Relaxed crystal structures

Li5Sn (Cmcm), relaxed in PBE:
{"group": "Cmcm", "cell": {"a": 5.723, "b": 15.831, "c": 4.726}, "sites": [["Sn", "4c", 0, 0.1326, 0.25], ["Li", "4c", 0, 0.6169, 0.25], ["Li", "8g", 0.2244, 0.9601, 0.25], ["Li", "8g", 0.2569, 0.2934, 0.25]]}

Li6Sn (R-3m), relaxed in PBE:
{"group": "R-3m", "cell": {"a": 4.694, "c": 20.548}, "sites": [["Sn", "3a", 0, 0, 0], ["Li", "6c", 0, 0, 0.1362], ["Li", "6c", 0, 0, 0.2872], ["Li", "6c", 0, 0, 0.417]]}

Li13Sn2 (P-3m1), relaxed in PBE:
{"group": "P-3m1", "cell": {"a": 4.714, "c": 14.504}, "sites": [["Sn", "2d", "2/3", "1/3", 0.3426], ["Li", "1a", 0, 0, 0], ["Li", "2d", "1/3", "2/3", 0.0628], ["Li", "2d", "2/3", "1/3", 0.1484], ["Li", "2c", 0, 0, 0.2186], ["Li", "2d", "1/3", "2/3", 0.2754], ["Li", "2c", 0, 0, 0.3973], ["Li", "2d", "1/3", "2/3", 0.4583]]}
